Relaxed point defects in CdZn4Te5 (R3m)

Each is one defect in a periodic cell, named by the atoms that it adds and removes. Nearby atoms may have rearranged, and its site needn't be the most stable one. Unless it was free, the lattice is the bulk crystal's, which may come from another functional.

One Te vacancy (Cd7Te34Zn28, charge +2), relaxed in r2SCAN+rVV10:
69
Lattice="-8.7051 -7.5388 0 2.1763 -11.3082 0 0 -2.5129 17.8825" pbc="T T T"
Cd -2.146 -3.766 0.067
Te -4.477 -12.614 1.193
Te -0.025 -12.513 1.195
Te -2.109 -8.903 1.188
Te -6.508 -8.666 1.189
Te -4.364 -5.071 1.187
Te 0.089 -5.042 1.188
Zn -4.313 -12.553 3.836
Zn 0.036 -12.584 3.837
Zn -6.562 -8.829 3.832
Zn -2.209 -8.761 3.831
Zn -4.365 -4.977 3.83
Zn -0.048 -5.044 3.83
Zn -6.537 -16.331 4.417
Te -4.358 -10.05 4.64
Te -2.205 -6.278 4.649
Te -6.525 -13.777 4.66
Te -2.158 -13.805 4.656
Te -0.044 -10.072 4.663
Te -6.498 -6.313 4.656
Te 0.005 -2.544 4.66
Zn -4.344 -17.599 7.324
Zn -6.527 -13.802 7.327
Zn -2.177 -13.816 7.306
Zn -0.011 -10.056 7.334
Zn -4.355 -10.047 7.291
Zn -2.171 -6.282 7.297
Zn -0.001 -2.514 7.311
Te -6.525 -18.852 8.132
Te -4.347 -15.083 8.119
Te -6.523 -11.301 8.128
Te -2.182 -11.312 8.128
Te -4.338 -7.545 8.118
Te 0.008 -7.541 8.116
Te -2.175 -3.776 8.113
Zn -4.342 -7.53 10.747
Zn -0.001 -7.53 10.746
Zn -2.175 -3.767 10.74
Zn -6.531 -18.844 10.767
Zn -4.345 -15.076 10.75
Zn -6.536 -11.309 10.755
Zn -2.182 -11.306 10.757
Te -6.525 -16.33 11.582
Te -2.162 -16.337 11.577
Te -4.351 -12.571 11.586
Te -0.003 -12.57 11.579
Te -6.515 -8.798 11.574
Te -2.168 -8.793 11.58
Te -0.002 -5.031 11.58
Zn -6.527 -16.267 14.195
Zn -2.147 -16.347 14.186
Zn -4.347 -12.562 14.196
Zn -0.059 -12.591 14.188
Zn -6.478 -8.828 14.182
Zn -2.178 -8.766 14.189
Zn -0.018 -5.048 14.188
Te -4.362 -17.61 14.99
Te 0.024 -10.064 14.999
Te 0 -2.498 14.984
Te -2.194 -13.853 15.073
Te -6.525 -13.792 15.074
Te -4.317 -10.061 15.071
Te -2.166 -6.287 15.127
Cd -3.991 -17.408 17.675
Cd -0.363 -9.853 17.688
Cd -0.02 -2.914 17.671
Cd -6.535 -13.69 17.846
Cd -4.252 -10.088 17.847
Cd -2.276 -13.92 17.853

One Te vacancy (Cd7Te34Zn28, charge -2), relaxed in r2SCAN+rVV10:
69
Lattice="-8.7051 -7.5388 0 2.1763 -11.3082 0 0 -2.5129 17.8825" pbc="T T T"
Cd -6.272 -18.055 0.03
Cd -4.913 -15.639 0.014
Cd -2.193 -11.522 0.133
Cd -6.58 -11.3 0.099
Cd -4.136 -7.502 0.117
Cd -2.018 -3.692 0.081
Te -4.464 -12.889 1.042
Te -4.402 -4.876 1.034
Te 0.331 -12.359 1.061
Te -1.919 -8.891 1.071
Te -6.523 -8.686 1.053
Te 0.038 -5.332 1.07
Cd 0.992 -8.179 1.283
Zn -6.762 -16.223 3.6
Zn -4.426 -12.584 3.668
Zn -0.019 -12.489 3.683
Zn -2.213 -8.827 3.674
Zn -6.585 -8.734 3.68
Zn -4.401 -5.016 3.659
Zn -0.005 -4.99 3.669
Te -4.48 -17.506 4.486
Te -2.193 -13.796 4.544
Te -4.412 -10.05 4.538
Te -2.211 -6.28 4.545
Te -0.035 -2.491 4.575
Te -6.569 -13.764 4.696
Te -0.087 -10.059 4.719
Zn -4.414 -17.554 7.13
Zn -2.212 -13.8 7.183
Zn -4.392 -10.031 7.183
Zn -2.217 -6.27 7.176
Zn -0.034 -2.488 7.207
Zn -6.555 -13.765 7.294
Zn -0.071 -10.059 7.313
Te -6.547 -18.832 8.099
Te -4.37 -15.071 8.097
Te -6.558 -11.258 8.129
Te -2.251 -11.317 8.137
Te -4.397 -7.516 8.053
Te -0.041 -7.52 8.104
Te -2.204 -3.758 8.071
Zn -6.537 -18.84 10.747
Zn -4.369 -15.079 10.748
Zn -4.348 -7.527 10.714
Zn -0.027 -7.526 10.743
Zn -2.178 -3.752 10.724
Zn -6.541 -11.29 10.766
Zn -2.221 -11.313 10.778
Te -6.551 -16.331 11.6
Te -2.168 -16.329 11.585
Te -0.016 -12.558 11.609
Te -6.515 -8.781 11.596
Te -2.183 -8.797 11.627
Te -0.005 -5.021 11.608
Te -4.378 -12.581 11.652
Zn -6.606 -16.402 14.275
Zn -2.169 -16.327 14.255
Zn -4.345 -12.577 14.325
Zn 0.034 -12.465 14.29
Zn -2.079 -8.871 14.312
Zn -6.536 -8.771 14.254
Zn 0.005 -5.023 14.274
Te -4.341 -17.573 15.074
Te -6.53 -13.853 15.123
Te -2.136 -13.832 15.139
Te -4.334 -10.05 15.136
Te -2.16 -6.305 15.114
Te 0.013 -2.522 15.089
Te 0.028 -10.067 15.336

One Te vacancy (Cd7Te34Zn28, charge -1, atomic moments summing to 0.5 μB), relaxed in r2SCAN+rVV10:
69
Lattice="-8.7051 -7.5388 0 2.1763 -11.3082 0 0 -2.5129 17.8825" pbc="T T T"
Cd -2.059 -3.757 0.043
Cd -6.338 -18.114 0.083
Cd -4.922 -15.543 0.078
Cd -2.167 -11.516 0.094
Cd -6.593 -11.262 0.06
Cd -4.108 -7.501 0.082
Te -4.46 -12.814 1.045
Te -4.448 -4.894 1.046
Te 0.311 -12.432 1.056
Te -1.899 -8.895 1.086
Te -6.515 -8.652 1.052
Cd 0.968 -8.146 1.107
Te 0.057 -5.317 1.082
Zn -6.72 -16.247 3.645
Zn -4.412 -12.577 3.673
Zn -0.01 -12.533 3.678
Zn -2.239 -8.818 3.681
Zn -6.582 -8.743 3.681
Zn -4.401 -5.012 3.675
Zn -0.039 -4.986 3.68
Te -4.468 -17.518 4.502
Te -2.193 -13.797 4.546
Te -4.416 -10.054 4.545
Te -6.579 -13.78 4.635
Te -0.075 -10.062 4.645
Te -2.222 -6.284 4.552
Te -0.023 -2.498 4.584
Zn -4.412 -17.558 7.168
Zn -2.208 -13.795 7.191
Zn -4.389 -10.03 7.196
Zn -2.22 -6.261 7.189
Zn -0.031 -2.501 7.225
Zn -6.554 -13.813 7.266
Zn -0.04 -10.045 7.279
Te -6.547 -18.838 8.102
Te -4.363 -15.072 8.097
Te -6.55 -11.294 8.102
Te -2.224 -11.303 8.108
Te -4.393 -7.519 8.061
Te -0.041 -7.522 8.101
Te -2.209 -3.757 8.088
Zn -4.353 -7.524 10.727
Zn -2.191 -3.759 10.748
Zn -6.538 -18.837 10.756
Zn -4.371 -15.075 10.753
Zn -6.542 -11.301 10.75
Zn -2.198 -11.303 10.757
Zn -0.018 -7.524 10.753
Te -6.547 -16.331 11.615
Te -2.186 -16.335 11.618
Te -4.365 -12.569 11.631
Te -0.011 -12.558 11.619
Te -6.519 -8.791 11.599
Te -2.179 -8.794 11.625
Te -0.007 -5.014 11.622
Zn -6.607 -16.403 14.283
Zn -2.177 -16.328 14.291
Zn -4.345 -12.572 14.302
Zn 0.031 -12.456 14.291
Zn -2.071 -8.871 14.304
Zn -6.523 -8.772 14.253
Zn 0.005 -4.992 14.294
Te -4.361 -17.592 15.135
Te -6.533 -13.843 15.106
Te -2.141 -13.822 15.128
Te -4.323 -10.051 15.123
Te -2.156 -6.307 15.102
Te 0.019 -2.482 15.139
Te 0.029 -10.065 15.357

One Cd vacancy (Cd6Te35Zn28, charge -2), loosely relaxed in r2SCAN+rVV10:
69
Lattice="-8.7051 -7.5388 0 2.1763 -11.3082 0 0 -2.5129 17.8825" pbc="T T T"
Cd -4.5 -15.143 0.105
Cd -2.052 -11.433 0.109
Cd -6.528 -11.141 0.11
Cd -4.473 -7.601 0.099
Cd 0.113 -7.626 0.107
Cd -2.163 -3.609 0.099
Te -6.529 -16.686 1.048
Te 0.318 -12.388 1.046
Te -4.369 -12.571 1.128
Te -2.21 -8.827 1.117
Te -6.815 -8.61 1.052
Te 0.009 -5.055 1.127
Te -4.33 -4.996 1.116
Zn -6.529 -16.31 3.599
Zn -0.024 -12.569 3.601
Zn -6.516 -8.807 3.608
Zn -4.36 -12.566 3.745
Zn -2.159 -8.798 3.731
Zn -4.377 -5.026 3.73
Zn 0.008 -4.999 3.74
Te -4.363 -17.602 4.596
Te -6.53 -13.834 4.6
Te -2.168 -13.82 4.592
Te 0.018 -10.06 4.596
Te -4.355 -10.047 4.594
Te -2.173 -6.279 4.607
Te -0.001 -2.496 4.595
Zn -4.358 -17.591 7.214
Zn -6.536 -13.827 7.226
Zn -2.169 -13.812 7.218
Zn -4.364 -10.042 7.224
Zn -0.001 -10.046 7.216
Zn -2.177 -6.282 7.232
Zn -0.002 -2.512 7.213
Te -6.527 -18.851 8.115
Te -4.343 -15.078 8.104
Te -6.529 -11.317 8.108
Te -2.176 -11.306 8.11
Te -4.352 -7.539 8.122
Te 0.002 -7.544 8.121
Te -2.172 -3.773 8.11
Zn -6.533 -18.851 10.76
Zn -4.356 -15.076 10.752
Zn -6.543 -11.304 10.754
Zn -2.173 -11.317 10.761
Zn -4.355 -7.538 10.773
Zn -0.009 -7.532 10.768
Zn -2.176 -3.769 10.754
Te -6.528 -16.335 11.629
Te -2.175 -16.336 11.632
Te -4.355 -12.57 11.631
Te 0.005 -12.575 11.635
Te -6.529 -8.8 11.634
Te -2.172 -8.806 11.638
Te 0.001 -5.027 11.632
Zn -6.529 -16.331 14.305
Zn -2.177 -16.331 14.307
Zn -4.349 -12.572 14.306
Zn 0.106 -12.622 14.311
Zn -6.63 -8.855 14.31
Zn -2.175 -8.79 14.312
Zn 0.003 -4.897 14.307
Te -4.349 -17.612 15.132
Te -6.539 -13.816 15.135
Te -2.151 -13.821 15.134
Te -4.359 -10.052 15.129
Te 0.003 -10.071 15.132
Te -2.151 -6.272 15.13
Te 0.008 -2.514 15.352

One Cd vacancy (Cd6Te35Zn28, charge -1, atomic moments summing to 0.7 μB), loosely relaxed in r2SCAN+rVV10:
69
Lattice="-8.7051 -7.5388 0 2.1763 -11.3082 0 0 -2.5129 17.8825" pbc="T T T"
Cd -4.463 -15.202 0.045
Cd -2.108 -3.606 0.042
Cd -2.075 -11.436 0.082
Cd -6.504 -11.122 0.07
Cd -4.475 -7.585 0.065
Cd 0.034 -7.635 0.058
Te -6.584 -16.688 1.077
Te -4.386 -12.614 1.119
Te 0.323 -12.33 1.072
Te -2.245 -8.837 1.131
Te -6.823 -8.575 1.065
Te -4.293 -4.972 1.118
Te 0.039 -5.05 1.129
Zn -6.513 -8.798 3.629
Zn -6.532 -16.355 3.672
Zn 0.009 -12.538 3.654
Zn -4.369 -5.02 3.749
Zn -4.359 -12.575 3.752
Zn -2.176 -8.798 3.756
Zn 0.005 -5.007 3.761
Te -6.529 -13.853 4.591
Te -2.151 -13.809 4.579
Te -4.364 -10.059 4.594
Te 0.003 -10.05 4.626
Te -6.523 -6.297 4.613
Te -2.173 -6.282 4.613
Te 0.013 -2.502 4.605
Zn -4.354 -17.589 7.245
Zn -6.532 -13.832 7.234
Zn -2.163 -13.803 7.221
Zn -4.365 -10.046 7.236
Zn -2.176 -6.281 7.248
Zn 0 -2.515 7.234
Zn 0.001 -10.042 7.257
Te -6.525 -18.853 8.118
Te -4.336 -15.074 8.101
Te -6.527 -11.322 8.104
Te -2.176 -11.304 8.116
Te -4.349 -7.543 8.123
Te 0.004 -7.538 8.128
Te -2.175 -3.772 8.108
Zn -6.534 -18.851 10.763
Zn -4.356 -15.077 10.751
Zn -6.542 -11.306 10.751
Zn -2.174 -11.317 10.768
Zn -4.357 -7.539 10.776
Zn -0.013 -7.531 10.778
Zn -2.177 -3.767 10.753
Te -6.529 -16.334 11.628
Te -2.176 -16.336 11.626
Te -4.355 -12.571 11.625
Te 0.005 -12.575 11.634
Te -6.532 -8.803 11.625
Te -2.176 -8.805 11.639
Te 0 -5.023 11.626
Zn -6.533 -16.328 14.294
Zn -2.182 -16.33 14.289
Zn -4.346 -12.568 14.288
Zn 0.109 -12.629 14.296
Zn -6.639 -8.862 14.286
Zn -2.179 -8.795 14.3
Zn 0.012 -4.894 14.287
Te -4.358 -17.619 15.113
Te -6.536 -13.811 15.124
Te -2.153 -13.823 15.127
Te 0.002 -10.071 15.119
Te -4.366 -10.049 15.119
Te -2.148 -6.264 15.108
Te 0.005 -2.515 15.35

One interstitial Te atom (Cd7Te36Zn28, charge -2), loosely relaxed in r2SCAN+rVV10:
71
Lattice="-8.7051 -7.5388 0 2.1763 -11.3082 0 0 -2.5129 17.8825" pbc="T T T"
Cd -4.357 -15.071 0.033
Cd -6.553 -11.314 0.042
Cd 0.006 -7.586 0.043
Te -0.008 -12.577 1.083
Te -2.205 -8.846 1.146
Te -4.343 -5.058 1.144
Te -6.509 -16.395 1.183
Te -4.344 -12.544 1.183
Te -6.542 -8.78 1.151
Te -0.051 -5.045 1.154
Zn -0.017 -12.562 3.675
Zn -4.374 -5.023 3.749
Zn -6.534 -16.34 3.792
Zn -4.364 -12.554 3.789
Zn -6.52 -8.805 3.758
Zn -2.19 -8.788 3.754
Zn -0.014 -5.033 3.758
Te -4.345 -17.604 4.645
Te -6.538 -13.821 4.642
Te -2.177 -13.825 4.616
Te -0.015 -10.066 4.626
Te -2.189 -6.283 4.632
Te -0.009 -2.511 4.598
Te -4.35 -10.051 4.676
Zn -2.179 -13.835 7.245
Zn -0.004 -2.492 7.227
Zn -4.339 -17.595 7.271
Zn -6.539 -13.807 7.276
Zn -0.023 -10.057 7.263
Zn -4.357 -10.045 7.317
Zn -2.168 -6.279 7.257
Te -6.527 -18.838 8.108
Te -4.355 -15.082 8.109
Te -6.559 -11.291 8.144
Te 0.002 -7.549 8.126
Te -2.163 -3.766 8.1
Te -2.178 -11.346 8.15
Te -4.324 -7.525 8.153
Zn -2.174 -3.761 10.748
Zn -6.512 -18.828 10.756
Zn -4.376 -15.068 10.755
Zn -2.196 -11.35 10.817
Zn -6.596 -11.248 10.812
Zn -4.286 -7.489 10.811
Zn -0.014 -7.535 10.781
Te -6.532 -16.33 11.63
Te -2.177 -16.263 11.632
Te -4.453 -12.561 11.592
Te 0.051 -12.577 11.621
Te -2.139 -8.865 11.625
Te -6.469 -8.702 11.601
Te -0.045 -5.044 11.651
Zn -2.241 -15.704 14.242
Zn 0.675 -12.761 14.202
Zn -5.053 -12.467 14.21
Zn -6.051 -8.241 14.24
Zn -6.526 -16.329 14.296
Zn -1.956 -9.448 14.272
Zn -0.526 -5.404 14.27
Te -2.803 -13.275 15.035
Te -4.363 -10.093 14.981
Te -7.862 -9.799 15.04
Te -2.414 -7.08 15.045
Te -4.197 -17.185 15.146
Te -6.952 -13.885 15.147
Te 0.275 -10.376 15.141
Te 0.026 -15.004 15.234
Cd -2.222 -13.842 17.679
Cd -8.693 -10.049 17.675
Cd -2.196 -6.323 17.692
Cd -4.359 -10.075 17.779

One interstitial Te atom (Cd7Te36Zn28, charge -1, atomic moments summing to 0.6 μB), loosely relaxed in r2SCAN+rVV10:
71
Lattice="-8.7051 -7.5388 0 2.1763 -11.3082 0 0 -2.5129 17.8825" pbc="T T T"
Cd -6.554 -11.302 0.014
Cd 0.014 -7.59 0.034
Cd -4.349 -15.071 0.058
Te -0.003 -12.586 1.063
Te -6.505 -16.396 1.181
Te -4.398 -12.571 1.221
Te -6.526 -8.791 1.159
Te -2.191 -8.812 1.182
Te -0.001 -5.065 1.178
Te -4.346 -5.05 1.17
Zn 0.005 -12.556 3.671
Zn -6.531 -16.341 3.799
Zn -4.36 -12.554 3.828
Zn -6.519 -8.806 3.774
Zn -2.175 -8.788 3.794
Zn -4.374 -5.025 3.776
Zn 0.001 -5.033 3.785
Te -4.346 -17.607 4.644
Te -6.533 -13.827 4.649
Te -2.16 -13.819 4.605
Te -0.001 -10.071 4.627
Te -2.182 -6.279 4.636
Te -0.006 -2.51 4.596
Te -4.347 -10.046 4.678
Zn -2.168 -13.823 7.233
Zn -0.013 -2.486 7.224
Zn -4.336 -17.589 7.269
Zn -6.542 -13.81 7.272
Zn -0.012 -10.054 7.264
Zn -4.356 -10.042 7.315
Zn -2.17 -6.276 7.258
Te -6.519 -18.834 8.101
Te -4.351 -15.068 8.089
Te -6.562 -11.29 8.115
Te -2.173 -11.335 8.138
Te 0.001 -7.545 8.12
Te -2.167 -3.765 8.097
Te -4.326 -7.524 8.154
Zn -6.519 -18.822 10.733
Zn -4.396 -15.054 10.716
Zn -2.184 -3.76 10.736
Zn -6.607 -11.261 10.758
Zn -2.183 -11.335 10.787
Zn -4.322 -7.504 10.803
Zn -0.012 -7.526 10.76
Te -6.535 -16.327 11.608
Te -2.211 -16.265 11.587
Te 0.049 -12.573 11.594
Te -4.44 -12.541 11.567
Te -2.143 -8.848 11.611
Te -6.499 -8.733 11.593
Te -0.045 -5.029 11.636
Zn -2.485 -15.715 14.147
Zn 0.666 -12.785 14.145
Zn -5.006 -12.393 14.138
Zn -1.868 -9.343 14.22
Zn -6.126 -8.407 14.206
Zn -6.513 -16.365 14.257
Zn -0.364 -5.185 14.285
Te -4.265 -10.02 15.026
Te -4.238 -17.335 15.146
Te -0.239 -14.994 15.126
Te -6.849 -13.9 15.111
Te 0.285 -10.402 15.132
Te -7.95 -10.007 15.056
Te -2.246 -6.977 15.107
Te -2.823 -13.285 15.178
Cd -8.682 -10.058 17.748
Cd -4.35 -10.062 17.835
Cd -2.16 -6.361 17.802
Cd -2.27 -13.838 17.852

Te in place of one Cd atom (Cd6Te36Zn28, charge +1, atomic moments summing to 0.6 μB), relaxed in r2SCAN+rVV10:
70
Lattice="-8.7051 -7.5388 0 2.1763 -11.3082 0 0 -2.5129 17.8825" pbc="T T T"
Te 2.093 -11.249 0.675
Te -4.449 -12.615 1.16
Te -6.308 -8.865 1.221
Te -2.175 -8.817 1.152
Te -4.332 -5.009 1.176
Te -0.021 -5.014 1.16
Te -6.498 -16.035 1.3
Te -0.287 -12.663 1.285
Zn -4.361 -12.567 3.809
Zn -2.183 -8.788 3.797
Zn -4.366 -5.03 3.824
Zn -0.01 -5.016 3.804
Zn -0.048 -12.584 3.929
Zn -6.499 -8.815 3.865
Zn -6.537 -16.285 3.957
Te -4.357 -17.604 4.637
Te -0.008 -10.053 4.637
Te -2.176 -6.284 4.622
Te 0.003 -2.508 4.623
Te -2.221 -13.851 4.688
Te -6.538 -13.772 4.7
Te -4.32 -10.073 4.663
Zn -4.356 -17.602 7.283
Zn -6.53 -13.803 7.332
Zn -2.207 -13.831 7.323
Zn -4.335 -10.045 7.3
Zn -0.004 -10.045 7.285
Zn -2.168 -6.277 7.262
Zn 0.001 -2.51 7.272
Te -6.532 -18.853 8.106
Te -4.364 -15.102 8.13
Te -6.521 -11.293 8.118
Te -2.165 -11.317 8.116
Te -4.337 -7.533 8.103
Te 0.002 -7.542 8.108
Te -2.174 -3.771 8.095
Zn -6.531 -18.862 10.742
Zn -6.539 -11.306 10.747
Zn -2.168 -11.324 10.744
Zn -4.336 -7.527 10.734
Zn 0.008 -7.548 10.737
Zn -2.174 -3.769 10.73
Zn -4.358 -15.085 10.757
Te -6.526 -16.354 11.582
Te -2.165 -16.335 11.575
Te -4.35 -12.572 11.575
Te 0.006 -12.578 11.579
Te -6.507 -8.796 11.552
Te -2.163 -8.809 11.563
Te 0.001 -5.042 11.554
Zn -6.533 -16.329 14.207
Zn -2.167 -16.343 14.197
Zn -4.331 -12.578 14.195
Zn 0.069 -12.608 14.203
Zn -6.557 -8.844 14.165
Zn -2.163 -8.799 14.182
Zn 0.011 -4.969 14.169
Te -4.344 -17.622 15.001
Te -6.524 -13.819 15.022
Te -2.151 -13.836 15.042
Te -4.336 -10.057 15.018
Te 0.012 -10.076 15.038
Te -2.145 -6.284 15.024
Te 0.032 -2.53 15.065
Cd -4.24 -17.603 17.746
Cd -6.592 -13.847 17.78
Cd -2.352 -13.796 17.805
Cd -4.255 -9.961 17.775
Cd -0.076 -10.024 17.801
Cd -2.159 -6.317 17.784

Cd in place of one Te atom (Cd8Te34Zn28, charge +2), relaxed in r2SCAN+rVV10:
70
Lattice="-8.7051 -7.5388 0 2.1763 -11.3082 0 0 -2.5129 17.8825" pbc="T T T"
Cd -2.114 -3.759 0.013
Te -4.492 -12.619 1.167
Te 0.054 -12.513 1.17
Te -2.12 -8.931 1.166
Te -6.512 -8.676 1.165
Te 0.075 -5.066 1.176
Te -4.366 -5.001 1.151
Cd -6.528 -16.328 1.426
Zn -4.321 -12.555 3.806
Zn 0.031 -12.589 3.812
Zn -6.555 -8.822 3.804
Zn -2.218 -8.77 3.799
Zn -4.345 -4.982 3.789
Zn -0.047 -5.037 3.816
Zn -6.542 -16.335 4.307
Te -6.528 -13.787 4.645
Te -2.161 -13.808 4.635
Te -4.363 -10.056 4.624
Te -0.046 -10.075 4.64
Te -6.492 -6.303 4.633
Te -2.2 -6.285 4.63
Te 0.009 -2.539 4.649
Zn -4.356 -17.589 7.322
Zn -6.531 -13.823 7.326
Zn -2.166 -13.813 7.285
Zn -4.36 -10.046 7.274
Zn -0.001 -10.048 7.322
Zn -2.176 -6.278 7.276
Zn -0.002 -2.524 7.298
Te -6.526 -18.859 8.119
Te -4.339 -15.078 8.111
Te -6.523 -11.313 8.115
Te -2.18 -11.307 8.108
Te -4.341 -7.544 8.107
Te -0.002 -7.54 8.114
Te -2.176 -3.778 8.111
Zn -2.175 -11.31 10.745
Zn -4.341 -7.527 10.747
Zn -2.179 -3.767 10.745
Zn -6.529 -18.848 10.76
Zn -4.345 -15.077 10.751
Zn -6.534 -11.312 10.75
Zn -0.007 -7.527 10.752
Te -6.529 -16.332 11.575
Te -2.167 -16.339 11.597
Te -4.347 -12.57 11.585
Te 0 -12.571 11.585
Te -6.512 -8.799 11.571
Te -2.168 -8.8 11.589
Te -0.002 -5.023 11.588
Zn -6.53 -16.305 14.191
Zn -2.159 -16.338 14.219
Zn -4.346 -12.559 14.204
Zn -0.036 -12.578 14.2
Zn -6.497 -8.817 14.183
Zn -2.178 -8.78 14.211
Zn -0.008 -5.036 14.207
Te -4.366 -17.613 15.026
Te 0.024 -10.066 15.045
Te 0.004 -2.494 15.022
Te -6.524 -13.812 15.057
Te -2.185 -13.842 15.082
Te -4.328 -10.057 15.082
Te -2.162 -6.286 15.102
Cd -4.262 -17.548 17.759
Cd -6.565 -13.7 17.826
Cd -0.148 -10.004 17.784
Cd 0.015 -2.583 17.758
Cd -2.244 -13.981 17.866
Cd -4.241 -10.046 17.868

Cd in place of one Te atom (Cd8Te34Zn28, charge -2), relaxed in r2SCAN+rVV10:
70
Lattice="-8.7051 -7.5388 0 2.1763 -11.3082 0 0 -2.5129 17.8825" pbc="T T T"
Cd -4.498 -7.518 0.144
Cd -1.84 -3.603 0.137
Cd -2.295 -11.709 0.202
Cd -6.522 -11.352 0.275
Te -6.826 -8.714 1.046
Te -4.519 -13.119 1.098
Te 0.282 -12.292 1.077
Te 0.027 -5.462 1.069
Te -2.465 -9.07 1.165
Te -4.089 -4.944 1.157
Cd -6.761 -15.652 1.569
Zn -6.53 -8.804 3.637
Zn -4.387 -12.65 3.696
Zn 0.06 -12.523 3.7
Zn 0.031 -5.1 3.682
Zn -2.173 -8.856 3.759
Zn -4.314 -5.04 3.757
Zn -6.486 -16.25 3.939
Te -2.129 -13.81 4.581
Te -4.379 -10.111 4.575
Te -6.485 -6.304 4.632
Te -2.146 -6.339 4.62
Te 0.022 -2.563 4.575
Te 0.018 -10.052 4.69
Te -6.522 -13.747 4.836
Zn -4.339 -17.59 7.245
Zn -2.166 -13.805 7.213
Zn -4.38 -10.062 7.202
Zn -2.16 -6.294 7.236
Zn -0.001 -2.511 7.206
Zn -0.039 -10.057 7.291
Zn -6.537 -13.746 7.413
Te -6.53 -18.847 8.106
Te -4.331 -15.073 8.13
Te -2.219 -11.317 8.132
Te -4.337 -7.55 8.098
Te -2.167 -3.776 8.086
Te -6.539 -11.242 8.205
Te -0.002 -7.545 8.166
Zn -6.551 -18.827 10.749
Zn -4.38 -7.518 10.723
Zn -2.18 -3.772 10.72
Zn -4.349 -15.069 10.767
Zn -6.54 -11.278 10.829
Zn -2.241 -11.303 10.763
Zn -0.023 -7.535 10.794
Te -0.041 -12.568 11.545
Te -6.53 -16.322 11.631
Te -2.162 -16.326 11.607
Te -6.538 -8.76 11.604
Te -2.228 -8.783 11.599
Te -0.009 -5.026 11.637
Te -4.377 -12.576 11.69
Zn -0.044 -12.556 14.188
Zn -6.582 -8.725 14.24
Zn -6.536 -16.327 14.299
Zn -2.179 -16.281 14.265
Zn -2.288 -8.745 14.253
Zn -0.005 -5.046 14.3
Zn -4.399 -12.571 14.364
Te -0.1 -10.019 14.951
Te -0.036 -2.5 15.017
Te -4.327 -17.548 15.099
Te -6.557 -13.842 15.227
Te -2.186 -13.807 15.195
Te -4.424 -10.028 15.156
Te -2.191 -6.257 15.167
Cd -6.635 -20.299 17.68
Cd -0.111 -10.864 17.676
Cd -4.459 -18.567 17.865

Cd in place of one Te atom (Cd8Te34Zn28, charge -4), relaxed in r2SCAN+rVV10:
70
Lattice="-8.7051 -7.5388 0 2.1763 -11.3082 0 0 -2.5129 17.8825" pbc="T T T"
Cd -4.433 -15.043 0.029
Cd 0.087 -7.518 0.029
Cd -6.54 -11.456 0.054
Cd -4.351 -7.579 0.102
Te 0.015 -12.591 1.115
Te -4.395 -5.028 1.149
Te -6.516 -16.412 1.213
Te -4.299 -12.564 1.237
Te -6.537 -8.885 1.158
Te -2.121 -8.823 1.151
Te -0.071 -5.033 1.223
Cd -6.535 -13.883 3.134
Zn -0.039 -12.584 3.787
Zn -6.493 -8.813 3.846
Zn -2.157 -8.694 3.834
Zn -4.41 -5.034 3.837
Te -4.388 -17.625 4.613
Te -2.178 -13.84 4.618
Te -0.063 -10.101 4.615
Te -4.286 -10.017 4.627
Te -2.176 -6.187 4.611
Te -0.007 -2.447 4.631
Zn -4.699 -12.711 4.694
Zn 0.356 -5.124 4.681
Zn -6.61 -15.992 4.766
Zn -6.55 -13.818 5.884
Zn -4.314 -17.509 7.247
Zn -2.175 -13.917 7.249
Zn -2.144 -6.337 7.239
Zn -4.432 -10.024 7.256
Zn -0.105 -9.992 7.252
Zn 0.106 -2.443 7.263
Te -4.42 -15.013 8.049
Te -6.52 -11.397 8.038
Te 0.078 -7.495 8.039
Te -6.54 -18.777 8.088
Te -2.216 -11.35 8.091
Te -4.35 -7.525 8.13
Te -2.106 -3.771 8.078
Zn -4.31 -15.078 10.616
Zn -6.522 -11.239 10.606
Zn -0.059 -7.559 10.612
Zn -6.515 -18.794 10.691
Zn -2.208 -11.332 10.691
Zn -4.342 -7.521 10.73
Zn -2.125 -3.78 10.682
Te 0.019 -12.558 11.543
Te -6.524 -16.294 11.56
Te -2.139 -16.317 11.579
Te -4.375 -12.57 11.577
Te -6.523 -8.759 11.599
Te -2.194 -8.833 11.602
Te 0.046 -5.042 11.552
Zn -6.529 -16.315 14.178
Zn -2.181 -16.323 14.195
Zn -4.363 -12.561 14.196
Zn 0.009 -12.553 14.169
Zn -6.517 -8.778 14.221
Zn -2.188 -8.817 14.224
Zn 0.003 -5.042 14.17
Te -2.155 -13.807 15.027
Te -2.18 -6.29 15.034
Te 0.009 -2.532 15.029
Te -4.35 -17.578 15.075
Te -6.527 -13.824 15.09
Te -4.356 -10.067 15.127
Te 0.015 -10.057 15.067
Cd -2.203 -13.864 17.856
Cd -8.675 -10.051 17.857
Cd -2.181 -6.334 17.858
